Relaxed structures from a DFT study of an interstitial O2 molecule in amorphous InGaZnO4 of low density (5.53 g/cm³)

They can include metastable forms and reference structures, such as a clean host or a free molecule. Learned potentials proposed many of the starting structures, and made any amorphous part.

A periodic cell (Ga24In24O98Zn24, net moment 2 μB), relaxed in r2SCAN:
170
Lattice="13.157 0 0 0 13.157 0 0 0 13.157" pbc="T T T"
O 10.485 9.805 0.087
O 7.903 12.229 0.066
In 4.713 8.36 0.298
Zn 3.549 12.969 0.325
O 2.589 4.807 0.363
O 8.851 4.943 0.378
Zn 0.371 13.145 0.38
O 3.307 1.664 0.732
O 6.465 1.703 0.688
Ga 9.426 13.115 0.708
Zn 4.949 2.849 0.751
In 7.928 3.142 0.77
In 2.203 10.262 0.763
O 10.834 6.936 0.902
Zn 9.449 8.347 0.987
In 6.184 11.425 1.003
In 6.838 6.233 1.1
Ga 12.014 10.245 1.073
O 3.088 8.519 1.503
O 4.02 11.507 1.505
O 12.403 11.999 1.5
O 0.76 6.416 1.553
O 5.981 4.379 1.691
In 10.549 4.851 1.678
Ga 0.075 2.515 1.824
O 11.532 2.98 2.026
Ga 2.081 5.285 2.113
O 5.787 7.827 2.117
Zn 12.354 7.232 2.313
O 9.796 0.292 2.405
O 0.933 0.955 2.385
Zn 2.649 1.937 2.561
O 11.927 9.134 2.581
O 1.378 10.653 2.64
O 1.41 3.595 2.696
O 8.924 3.591 2.736
O 8.094 6.419 2.697
O 9.064 9 2.785
O 6.681 10.867 2.874
Zn 10.172 2.084 3.043
O 3.566 5.763 3.112
O 4.339 2.771 3.171
Ga 4.945 4.528 3.235
O 11.597 5.65 3.329
In 3.993 8.009 3.321
In 0.275 12.323 3.349
Zn 3.675 11.838 3.399
In 7.371 8.222 3.658
Ga 10.543 9.356 3.806
O 5.026 13.139 4.028
In 8.121 5.036 4.193
O 2.011 7.933 4.175
Ga 1.795 9.794 4.215
Ga 6.612 12.094 4.192
Zn 9.94 12.69 4.172
O 3.642 10.056 4.284
O 2.135 12.508 4.449
Ga 4.693 1.676 4.649
O 5.933 4.982 4.733
O 10.162 10.887 4.728
Zn 1.506 3.319 4.849
Ga 12.3 4.819 4.797
O 5.573 8.226 4.823
O 12.069 12.955 4.822
O 8.023 13.102 4.757
O 10.209 1.596 4.922
O 12.727 2.977 5.111
O 2.856 1.964 5.234
O 1.009 5.191 5.191
O 8.163 6.908 5.327
O 11.077 8.364 5.276
O 0.458 10.382 5.283
In 8.262 1.786 5.649
Ga 1.912 6.788 5.602
O 6.037 2.18 5.739
Zn 4.953 9.936 5.711
O 6.44 11.081 5.708
Ga 11.882 1.448 5.817
Zn 5.454 6.616 5.806
Ga 2.16 0.367 5.933
O 8.326 3.851 5.88
Zn 12.711 8.927 6.121
O 11.447 5.559 6.234
Zn 12.854 11.845 6.307
O 3.559 6.536 6.388
In 9.915 7.034 6.412
Zn 10.074 10.462 6.55
O 0.507 0.439 6.79
In 6.449 3.958 6.779
O 0.728 7.593 6.756
Zn 7.194 12.28 6.955
O 3.76 3.626 7.259
O 8.145 0.899 7.542
O 11.897 10.584 7.515
O 3.023 0.031 7.553
O 11.139 1.443 7.592
O 5.939 5.869 7.608
In 13.004 5.917 7.642
O 4.389 10.331 7.575
O 9.634 8.84 7.674
O 8.73 11.344 7.764
O 6.883 8.578 8.043
O 3.594 2.788 8.118
O 8.968 6.022 8.147
Zn 9.645 0.011 8.331
Ga 4.271 12.043 8.281
O 5.893 12.874 8.313
In 3.667 6.143 8.431
O 1.689 5.467 8.476
Ga 7.321 6.782 8.481
O 0.552 2.595 8.62
O 6.513 3.032 8.623
O 11.606 7.158 8.6
Ga 8.29 9.759 8.602
Ga 5.229 9.205 8.741
Ga 11.868 2.658 8.771
O 11.727 4.504 8.828
Zn 11.248 8.991 8.801
In 1.454 0.77 8.869
Ga 6.87 1.197 8.977
Ga 10.49 5.819 9.194
Zn 12.207 11.564 9.224
O 3.944 8.027 9.352
Zn 1.358 4.018 9.583
O 0.606 12.361 9.823
O 10.566 12.42 9.824
O 3.648 11.85 10.044
O 4.222 5.083 10.113
O 6.06 9.988 10.145
O 8.17 0.719 10.309
O 7.166 6.915 10.299
O 1.368 9.427 10.445
O 8.818 9.698 10.392
O 11.758 9.894 10.445
O 5.678 1.449 10.546
In 5.62 3.562 10.462
O 2.531 1.543 10.591
O 11.436 2.332 10.556
Zn 4.083 0.459 10.801
Ga 2.833 8.396 10.801
Zn 1.86 11.367 10.861
O 10.081 6.045 10.963
In 10.084 0.946 11.143
O 0.991 4.11 11.408
In 7.26 8.75 11.417
Zn 4.904 10.878 11.399
Ga 13.041 9.018 11.457
In 10.155 10.897 11.471
In 8.163 5.654 11.645
O 7.218 3.864 11.722
O 2.591 6.803 11.679
O 12.718 7.217 11.657
Zn 12.398 3.222 11.941
Ga 3.905 5.451 12.038
In 6.985 0.685 12.097
O 3.527 9.573 12.078
O 4.316 3.58 12.172
In 2.304 2.723 12.342
Ga 11.227 6.376 12.353
O 5.174 12.575 12.369
O 10.648 12.62 12.54
In 0.909 5.891 12.652
O 5.296 6.492 12.722
O 1.877 12.105 12.763
O 9.09 1.614 12.946
O 8.06 7.51 12.924
O 6.142 9.769 12.879
O 11.991 4.798 12.976
O 0.26 9.668 13.136
O 0.332 1.996 13.152

A periodic cell (Ga24In24O98Zn24, net moment 2 μB), relaxed in HSE06:
170
Lattice="13.157 0 0 0 13.157 0 0 0 13.157" pbc="T T T"
O 10.47 9.811 0.106
O 7.878 12.256 0.068
O 8.963 4.888 0.338
In 4.691 8.399 0.312
Zn 3.545 12.978 0.315
O 2.593 4.824 0.353
Zn 0.372 13.145 0.367
O 3.331 1.689 0.693
O 6.483 1.75 0.652
Zn 4.968 2.893 0.679
In 7.963 3.152 0.747
Ga 9.412 13.115 0.695
In 2.18 10.284 0.793
O 10.835 6.923 0.9
Zn 9.449 8.331 1.001
In 6.169 11.441 0.988
In 6.757 6.248 1.085
Ga 12.003 10.25 1.085
O 0.767 6.419 1.547
O 3.087 8.561 1.522
O 4 11.527 1.503
O 12.424 11.998 1.497
O 5.947 4.395 1.672
In 10.589 4.826 1.674
Ga 0.096 2.511 1.812
O 11.559 2.972 2.038
Ga 2.088 5.292 2.102
O 5.768 7.841 2.124
Zn 12.35 7.227 2.301
O 9.851 0.281 2.372
O 0.967 0.96 2.368
Zn 2.68 1.969 2.515
O 11.892 9.133 2.583
O 1.42 3.598 2.679
O 8.931 3.576 2.718
O 8.033 6.362 2.659
O 1.357 10.648 2.67
O 9.036 8.959 2.811
O 6.654 10.955 2.855
Zn 10.181 2.07 3.038
O 3.567 5.777 3.103
O 4.321 2.795 3.218
Ga 4.938 4.537 3.231
O 11.599 5.637 3.329
In 3.995 8.029 3.327
In 0.292 12.351 3.333
Zn 3.692 11.855 3.408
In 7.373 8.131 3.664
Ga 10.516 9.359 3.81
O 5.002 0.025 4.048
Zn 9.922 12.685 4.144
In 8.117 4.993 4.16
O 2.05 7.954 4.211
Ga 1.825 9.819 4.242
Ga 6.598 12.16 4.179
O 3.669 10.068 4.283
O 2.128 12.498 4.46
O 8.019 0.018 4.654
Ga 4.677 1.708 4.69
O 5.946 4.981 4.714
O 10.149 10.891 4.729
Zn 1.5 3.308 4.842
Ga 12.308 4.82 4.8
O 5.588 8.206 4.829
O 12.096 12.95 4.811
O 10.216 1.58 4.923
O 12.722 2.98 5.128
O 1.016 5.19 5.162
O 2.845 1.962 5.276
O 8.215 6.858 5.278
O 11.057 8.384 5.293
O 0.514 10.354 5.353
Ga 1.919 6.772 5.6
In 8.269 1.771 5.655
Zn 4.997 9.943 5.698
O 6.431 11.152 5.694
Ga 11.882 1.436 5.813
O 6.031 2.203 5.769
Zn 5.43 6.585 5.806
Ga 2.151 0.358 5.94
O 8.335 3.828 5.852
Zn 12.724 8.896 6.096
O 11.467 5.583 6.231
Zn 12.863 11.83 6.298
O 3.552 6.504 6.41
In 9.917 7.023 6.402
Zn 10.077 10.44 6.553
O 0.503 0.429 6.797
In 6.496 3.963 6.79
O 0.732 7.565 6.753
Zn 7.159 12.255 7.02
O 3.76 3.609 7.284
O 8.124 0.87 7.534
O 11.883 10.595 7.53
O 3.002 0.004 7.561
O 11.126 1.433 7.586
O 5.979 5.86 7.594
O 4.432 10.33 7.574
In 12.999 5.92 7.652
O 9.646 8.815 7.689
O 8.718 11.313 7.771
O 3.599 2.764 8.107
O 8.987 6.03 8.144
O 6.893 8.569 8.072
Ga 4.258 12.031 8.283
Zn 9.639 13.151 8.321
In 3.628 6.158 8.446
O 5.867 12.888 8.355
O 1.674 5.446 8.473
Ga 7.333 6.771 8.497
O 0.523 2.557 8.644
O 6.548 3.048 8.636
O 11.64 7.148 8.644
Ga 8.314 9.732 8.621
Ga 5.231 9.193 8.749
Ga 11.843 2.641 8.772
O 11.717 4.489 8.809
Zn 11.286 8.987 8.787
In 1.444 0.75 8.871
Ga 6.87 1.211 8.985
Ga 10.501 5.816 9.194
Zn 12.19 11.563 9.245
O 3.911 8.042 9.334
Zn 1.308 4.002 9.573
O 0.595 12.359 9.829
O 10.543 12.413 9.83
O 3.644 11.847 10.045
O 4.275 5.128 10.091
O 6.033 9.947 10.175
O 8.164 0.74 10.314
O 7.208 6.909 10.312
O 8.79 9.704 10.421
In 5.646 3.596 10.457
O 1.355 9.428 10.461
O 11.748 9.882 10.461
O 2.526 1.52 10.585
O 5.686 1.486 10.555
O 11.406 2.33 10.559
Zn 4.103 0.467 10.768
Ga 2.821 8.402 10.802
Zn 1.855 11.369 10.863
O 10.105 6.033 10.964
In 10.076 0.93 11.14
O 0.997 4.103 11.405
In 7.242 8.734 11.433
Zn 4.889 10.879 11.403
Ga 13.036 9.018 11.477
In 10.152 10.876 11.479
O 2.565 6.793 11.637
In 8.205 5.667 11.673
O 12.724 7.221 11.69
O 7.181 3.937 11.764
Zn 12.402 3.21 11.936
Ga 3.893 5.476 12.009
In 6.98 0.692 12.093
O 4.29 3.61 12.121
O 3.514 9.568 12.082
In 2.309 2.719 12.311
Ga 11.241 6.358 12.361
O 5.173 12.583 12.361
O 10.619 12.601 12.527
In 0.913 5.883 12.652
O 5.248 6.54 12.723
O 1.877 12.099 12.768
O 9.097 1.61 12.933
O 8.032 7.486 12.941
O 6.141 9.769 12.894
O 12.028 4.796 12.977
O 0.344 1.994 13.145
O 0.25 9.68 13.149

A periodic cell (Ga24In24O98Zn24, charge -1, net moment 1 μB), relaxed in r2SCAN:
170
Lattice="13.157 0 0 0 13.157 0 0 0 13.157" pbc="T T T"
O 10.493 9.798 0.072
O 7.912 12.216 0.081
O 2.585 4.779 0.349
In 4.709 8.343 0.3
Zn 3.554 12.954 0.311
Zn 0.382 0.004 0.382
O 8.85 4.924 0.396
O 3.291 1.641 0.733
O 6.459 1.678 0.719
In 2.207 10.255 0.745
Ga 9.431 13.112 0.713
Zn 4.939 2.825 0.76
In 7.912 3.131 0.792
O 10.835 6.905 0.9
Zn 9.463 8.338 0.962
In 6.184 11.409 1.004
In 6.848 6.219 1.119
Ga 12.021 10.245 1.059
O 0.763 6.427 1.491
O 3.097 8.53 1.516
O 4.015 11.487 1.491
O 12.396 12.001 1.484
O 5.974 4.366 1.698
In 10.497 4.875 1.742
Ga 0.039 2.549 1.791
O 11.495 3.008 2.02
Ga 2.056 5.29 2.082
O 5.79 7.811 2.129
Zn 12.378 7.229 2.286
O 9.825 0.3 2.402
O 0.881 0.973 2.365
Zn 2.604 1.946 2.546
O 11.922 9.13 2.562
O 1.368 10.663 2.617
O 1.378 3.608 2.681
O 8.101 6.378 2.726
O 8.888 3.588 2.777
O 9.061 8.981 2.761
O 6.687 10.879 2.88
Zn 10.157 2.095 3.06
O 3.542 5.773 3.077
O 4.301 2.773 3.152
Ga 4.906 4.531 3.219
O 11.624 5.667 3.342
In 3.982 8.001 3.336
In 0.253 12.332 3.337
Zn 3.659 11.824 3.382
In 7.375 8.207 3.654
Ga 10.535 9.357 3.783
O 5.004 13.141 3.973
O 1.97 7.935 4.151
Ga 1.772 9.793 4.187
Ga 6.601 12.125 4.183
Zn 9.925 12.704 4.178
In 8.04 5.015 4.255
O 3.62 10.053 4.289
O 2.12 12.526 4.414
Ga 4.657 1.666 4.625
O 5.86 4.981 4.732
O 10.136 10.886 4.706
O 8.018 13.136 4.729
Ga 12.322 4.848 4.824
O 5.581 8.243 4.816
O 12.036 12.966 4.81
O 10.189 1.637 4.946
Zn 1.512 3.33 4.875
O 12.726 2.995 5.126
O 2.844 1.967 5.234
O 1.032 5.201 5.193
O 0.428 10.392 5.246
O 8.15 6.921 5.335
O 11.057 8.373 5.259
Ga 1.897 6.819 5.612
In 8.229 1.81 5.674
O 6.004 2.106 5.725
Zn 4.947 9.936 5.709
O 6.398 11.133 5.707
Ga 11.873 1.462 5.817
Zn 5.455 6.633 5.815
Ga 2.16 0.364 5.915
O 8.172 3.858 5.952
Zn 12.695 8.931 6.102
O 11.477 5.595 6.259
Zn 12.845 11.854 6.291
O 3.555 6.668 6.372
In 9.914 7.03 6.403
Zn 10.073 10.454 6.531
O 0.503 0.44 6.758
In 6.213 3.876 6.82
O 0.689 7.596 6.756
Zn 7.188 12.277 6.974
O 8.144 0.87 7.546
O 3.962 3.962 7.518
O 11.896 10.59 7.499
O 3.014 13.128 7.521
O 11.146 1.432 7.595
O 5.944 5.891 7.597
O 4.405 10.312 7.579
In 13.02 5.92 7.726
O 9.656 8.837 7.666
O 8.735 11.331 7.756
O 6.899 8.573 8.046
O 8.987 6.047 8.143
Zn 9.67 0.012 8.314
O 3.444 3.06 8.336
Ga 4.278 12.025 8.275
O 5.897 12.858 8.348
In 3.682 6.087 8.395
Ga 7.324 6.763 8.472
O 0.558 2.585 8.6
O 1.672 5.562 8.604
Ga 8.305 9.745 8.598
O 6.596 3.019 8.671
O 11.625 7.159 8.679
Ga 5.235 9.174 8.742
In 1.48 0.772 8.832
Ga 11.89 2.661 8.764
O 11.684 4.492 8.809
Zn 11.266 8.994 8.794
Ga 6.883 1.184 9.002
Ga 10.481 5.817 9.208
Zn 12.213 11.571 9.213
O 3.954 7.999 9.344
Zn 1.708 3.871 9.46
O 0.632 12.35 9.777
O 10.572 12.419 9.819
O 3.657 11.835 10.041
O 4.298 5.151 10.17
O 6.06 9.962 10.151
O 8.176 0.688 10.329
O 7.195 6.904 10.296
O 1.382 9.416 10.44
O 8.824 9.691 10.392
O 11.773 9.906 10.438
O 11.444 2.313 10.54
In 5.612 3.551 10.454
O 5.687 1.436 10.573
O 2.524 1.508 10.592
Zn 4.092 0.45 10.776
Ga 2.848 8.377 10.786
Zn 1.864 11.364 10.846
O 10.077 6.004 10.984
In 10.085 0.951 11.146
O 1.077 4.083 11.288
In 7.265 8.731 11.417
Ga 13.05 9.01 11.444
Zn 4.908 10.864 11.397
In 10.161 10.898 11.459
In 8.154 5.629 11.656
O 2.626 6.826 11.736
O 12.715 7.218 11.653
Zn 12.476 3.242 11.837
O 7.201 3.846 11.753
Ga 3.93 5.443 12.046
In 6.988 0.676 12.117
O 3.533 9.564 12.076
O 4.324 3.555 12.18
In 2.313 2.715 12.331
Ga 11.248 6.34 12.353
O 5.188 12.551 12.378
O 10.645 12.619 12.537
In 0.925 5.847 12.575
O 5.319 6.478 12.75
O 1.873 12.103 12.751
O 12.068 4.783 12.926
O 8.068 7.493 12.928
O 6.153 9.745 12.889
O 9.076 1.607 12.952
O 0.328 2.011 13.132
O 0.264 9.67 13.122

A periodic cell (Ga24In24O98Zn24, charge -1, net moment 1 μB), relaxed in HSE06:
170
Lattice="13.157 0 0 0 13.157 0 0 0 13.157" pbc="T T T"
O 10.48 9.805 0.091
O 7.886 12.243 0.083
O 2.584 4.787 0.338
In 4.691 8.379 0.311
Zn 3.552 12.964 0.303
Zn 0.385 0.002 0.374
O 8.939 4.884 0.365
O 3.314 1.666 0.698
O 6.476 1.725 0.68
Zn 4.956 2.866 0.693
Ga 9.414 13.114 0.703
In 7.943 3.143 0.765
In 2.188 10.275 0.771
O 10.835 6.892 0.896
Zn 9.463 8.324 0.977
In 6.169 11.423 0.99
In 6.776 6.233 1.105
Ga 12.012 10.251 1.071
O 0.768 6.426 1.485
O 3.097 8.568 1.529
O 4 11.506 1.492
O 12.413 12 1.486
O 5.941 4.38 1.679
In 10.532 4.848 1.732
Ga 0.058 2.543 1.781
O 11.519 2.996 2.03
Ga 2.061 5.291 2.071
O 5.771 7.827 2.132
O 0.913 0.975 2.348
Zn 12.372 7.22 2.273
O 9.852 0.29 2.379
Zn 2.631 1.977 2.503
O 11.89 9.126 2.564
O 1.353 10.665 2.642
O 1.384 3.608 2.665
O 8.035 6.33 2.695
O 8.896 3.581 2.758
O 9.037 8.943 2.788
O 6.673 10.966 2.861
Zn 10.158 2.082 3.052
O 3.541 5.785 3.066
O 4.281 2.796 3.199
Ga 4.898 4.538 3.215
O 11.62 5.652 3.339
In 3.983 8.017 3.336
In 0.269 12.359 3.327
Zn 3.672 11.84 3.391
In 7.376 8.126 3.659
Ga 10.512 9.36 3.789
O 4.979 0.025 3.992
In 8.037 4.978 4.228
O 2.006 7.954 4.181
Ga 1.798 9.814 4.208
Ga 6.583 12.185 4.175
Zn 9.901 12.699 4.156
O 3.643 10.063 4.287
O 2.113 12.517 4.43
O 8.009 0.034 4.668
Ga 4.638 1.695 4.666
O 5.871 4.98 4.713
O 10.133 10.891 4.709
Ga 12.327 4.85 4.825
O 5.593 8.225 4.817
O 12.065 12.969 4.804
O 10.187 1.622 4.942
Zn 1.504 3.322 4.881
O 12.717 3 5.144
O 1.035 5.201 5.164
O 2.831 1.965 5.274
O 8.199 6.875 5.291
O 11.036 8.396 5.28
O 0.471 10.368 5.298
Ga 1.903 6.805 5.61
In 8.233 1.798 5.685
Zn 4.982 9.941 5.698
O 6.383 11.193 5.695
Ga 11.863 1.456 5.81
O 5.998 2.123 5.752
Zn 5.431 6.605 5.81
Ga 2.156 0.355 5.929
O 8.175 3.838 5.928
Zn 12.708 8.905 6.082
O 11.492 5.618 6.254
Zn 12.856 11.84 6.285
O 3.55 6.641 6.387
In 9.916 7.02 6.398
Zn 10.083 10.43 6.535
O 0.508 0.418 6.778
In 6.247 3.878 6.835
O 0.69 7.57 6.751
Zn 7.167 12.256 7.02
O 8.133 0.852 7.546
O 3.987 3.957 7.545
O 11.888 10.596 7.515
O 3.009 13.115 7.535
O 11.138 1.425 7.586
O 5.976 5.883 7.586
O 4.441 10.311 7.579
In 13.016 5.922 7.733
O 9.666 8.815 7.685
O 8.727 11.303 7.757
O 9 6.053 8.141
O 6.908 8.566 8.072
O 3.455 3.062 8.325
Ga 4.274 12.015 8.277
Zn 9.666 13.152 8.309
In 3.666 6.08 8.4
O 5.885 12.865 8.382
Ga 7.334 6.755 8.486
O 0.535 2.547 8.625
O 1.668 5.529 8.576
Ga 8.325 9.723 8.615
O 6.623 3.029 8.683
O 11.651 7.148 8.712
Ga 5.233 9.159 8.75
In 1.471 0.749 8.837
Ga 11.871 2.648 8.765
O 11.673 4.479 8.784
Zn 11.3 8.987 8.785
Ga 6.886 1.193 9.01
Ga 10.49 5.811 9.205
Zn 12.201 11.567 9.234
O 3.924 8.004 9.322
Zn 1.673 3.851 9.446
O 0.622 12.347 9.789
O 10.555 12.413 9.827
O 3.656 11.837 10.04
O 4.355 5.192 10.152
O 6.03 9.922 10.179
O 8.171 0.706 10.338
O 7.235 6.904 10.308
O 8.795 9.705 10.418
O 11.414 2.314 10.541
In 5.639 3.58 10.451
O 1.372 9.414 10.455
O 11.764 9.893 10.456
O 2.517 1.491 10.59
O 5.695 1.467 10.58
Zn 4.107 0.464 10.741
Ga 2.84 8.378 10.781
Zn 1.862 11.363 10.848
O 10.099 5.995 10.981
In 10.078 0.937 11.146
O 1.08 4.077 11.284
In 7.25 8.721 11.431
Zn 4.892 10.866 11.398
Ga 13.049 9.008 11.464
In 10.161 10.879 11.467
In 8.194 5.647 11.678
O 2.602 6.81 11.694
O 12.723 7.221 11.683
Zn 12.479 3.228 11.832
O 7.178 3.913 11.783
Ga 3.923 5.465 12.014
In 6.981 0.679 12.113
O 4.301 3.584 12.131
O 3.523 9.555 12.075
In 2.315 2.716 12.307
Ga 11.26 6.325 12.357
O 5.185 12.557 12.371
O 10.615 12.602 12.527
In 0.928 5.838 12.576
O 5.274 6.521 12.753
O 1.875 12.097 12.758
O 9.086 1.607 12.943
O 12.091 4.778 12.923
O 8.043 7.475 12.944
O 6.152 9.746 12.903
O 0.339 2.009 13.127
O 0.255 9.682 13.135

A periodic cell (Ga24In24O98Zn24, charge -2), relaxed in r2SCAN:
170
Lattice="13.157 0 0 0 13.157 0 0 0 13.157" pbc="T T T"
O 10.513 9.766 0.032
O 7.871 12.171 0.09
O 2.592 4.781 0.28
In 4.706 8.248 0.28
Zn 0.371 0.023 0.414
O 8.755 4.889 0.415
Zn 3.515 12.966 0.366
O 6.391 1.62 0.746
In 2.215 10.229 0.711
Ga 9.386 13.077 0.712
O 3.131 1.607 0.842
In 7.822 3.09 0.8
Zn 4.828 2.713 0.906
O 10.804 6.816 0.914
Zn 9.486 8.322 0.909
Ga 12.039 10.217 1.036
In 6.146 11.352 1.002
In 6.912 6.172 1.127
O 0.792 6.508 1.377
O 3.142 8.534 1.528
O 3.998 11.451 1.478
O 12.35 11.978 1.467
Ga 13.055 2.639 1.674
O 5.986 4.364 1.714
O 11.341 3.104 1.948
In 10.233 4.986 1.98
Ga 2.003 5.299 1.995
O 5.827 7.714 2.14
Zn 12.401 7.17 2.245
O 9.794 0.288 2.396
O 0.674 1.034 2.366
O 1.223 3.685 2.494
O 11.902 9.079 2.518
O 1.322 10.646 2.558
O 8.253 6.287 2.739
O 9.048 8.946 2.711
Zn 2.366 2.063 2.77
O 8.747 3.532 2.847
O 6.705 10.855 2.876
Zn 10.113 2.094 3.018
O 3.484 5.787 3.016
O 4.265 2.803 3.058
Ga 4.852 4.563 3.182
In 3.963 7.968 3.346
In 0.198 12.338 3.315
O 11.713 5.632 3.379
Zn 3.653 11.794 3.36
In 7.385 8.171 3.638
Ga 10.519 9.341 3.733
O 5.013 13.13 3.859
O 1.916 7.928 4.146
Ga 1.728 9.793 4.134
Ga 6.6 12.127 4.156
Zn 9.917 12.707 4.174
In 7.917 4.984 4.327
O 3.581 10.029 4.28
O 2.089 12.469 4.356
Ga 4.631 1.652 4.504
O 5.776 5.029 4.706
O 10.108 10.87 4.656
O 8.021 13.131 4.743
O 5.583 8.243 4.787
O 11.982 12.989 4.824
O 10.172 1.737 4.929
Ga 12.435 4.821 4.871
O 2.787 1.895 5.023
O 0.351 10.428 5.148
O 11.012 8.374 5.225
O 8.113 6.921 5.337
O 12.839 3.018 5.377
O 1.063 5.232 5.495
O 5.954 2.072 5.64
In 8.194 1.829 5.676
Ga 1.891 6.925 5.695
Zn 4.917 9.909 5.7
O 6.322 11.168 5.686
Ga 2.188 0.321 5.848
Ga 11.84 1.491 5.805
Zn 5.415 6.657 5.843
Zn 1.616 3.351 5.976
O 8.021 3.854 6.033
Zn 12.641 8.976 6.049
O 11.482 5.619 6.239
Zn 12.841 11.876 6.282
O 3.557 6.924 6.439
In 9.903 7.01 6.382
Zn 10.06 10.443 6.487
O 0.554 0.421 6.733
In 5.991 3.802 6.829
O 0.647 7.718 6.793
Zn 7.179 12.265 6.95
O 3.864 4.165 7.199
O 8.12 0.858 7.54
O 11.875 10.612 7.469
O 3.061 13.111 7.46
O 11.116 1.389 7.575
O 2.77 3.247 7.594
O 5.925 5.878 7.596
O 9.667 8.83 7.635
O 4.399 10.263 7.575
In 13.018 5.973 7.707
O 8.724 11.309 7.724
O 6.907 8.55 8.042
O 8.996 6.049 8.139
Ga 4.274 11.98 8.259
Zn 9.652 13.15 8.299
In 3.677 6.022 8.379
O 5.901 12.792 8.355
Ga 7.316 6.726 8.454
O 0.496 2.545 8.607
Ga 8.313 9.72 8.576
Ga 11.835 2.648 8.73
O 6.464 2.934 8.655
O 1.625 5.698 8.702
O 11.617 7.159 8.717
Ga 5.232 9.128 8.739
In 1.53 0.781 8.785
O 11.671 4.484 8.77
Zn 11.287 8.999 8.755
Ga 6.855 1.129 9.007
Ga 10.483 5.804 9.219
Zn 12.211 11.597 9.193
Zn 1.704 3.892 9.341
O 3.992 7.933 9.368
O 0.658 12.347 9.709
O 10.561 12.413 9.808
O 3.639 11.78 10.019
O 4.192 5.003 10.173
O 6.045 9.927 10.156
O 8.149 0.639 10.329
O 7.189 6.869 10.282
O 1.383 9.398 10.426
O 8.816 9.67 10.374
O 11.784 9.92 10.402
O 11.358 2.321 10.499
In 5.565 3.462 10.483
O 5.668 1.353 10.585
O 2.561 1.489 10.553
Zn 4.069 0.372 10.808
Ga 2.848 8.35 10.762
Zn 1.834 11.358 10.835
O 10.067 5.92 11.002
In 10.042 0.944 11.149
O 1.15 4.019 11.202
In 7.26 8.697 11.405
Ga 13.037 8.989 11.415
Zn 4.883 10.819 11.398
In 10.162 10.88 11.429
In 8.126 5.574 11.632
O 12.665 7.218 11.643
Zn 12.522 3.215 11.705
O 7.216 3.769 11.699
O 2.665 6.818 11.737
In 6.951 0.635 12.133
Ga 3.927 5.365 12.062
O 3.527 9.521 12.08
In 2.31 2.668 12.334
O 4.352 3.46 12.257
Ga 11.256 6.247 12.372
O 5.136 12.508 12.39
In 0.937 5.824 12.462
O 10.592 12.601 12.526
O 5.349 6.403 12.73
O 1.852 12.098 12.743
O 12.207 4.752 12.804
O 8.084 7.462 12.908
O 6.142 9.678 12.9
O 8.997 1.566 12.957
O 0.26 1.984 13.062
O 0.27 9.664 13.085
